Relaxed crystal structures

Hf4NbN5 (R-3m), relaxed in r2SCAN:
{"group": "R-3m", "cell": {"a": 3.168, "c": 40.041}, "sites": [["Nb", "3a", 0, 0, 0], ["Hf", "6c", 0, 0, 0.1984], ["Hf", "6c", 0, 0, 0.2703], ["N", "3b", 0, 0, 0.5], ["N", "6c", 0, 0, 0.0985], ["N", "6c", 0, 0, 0.3661]]}
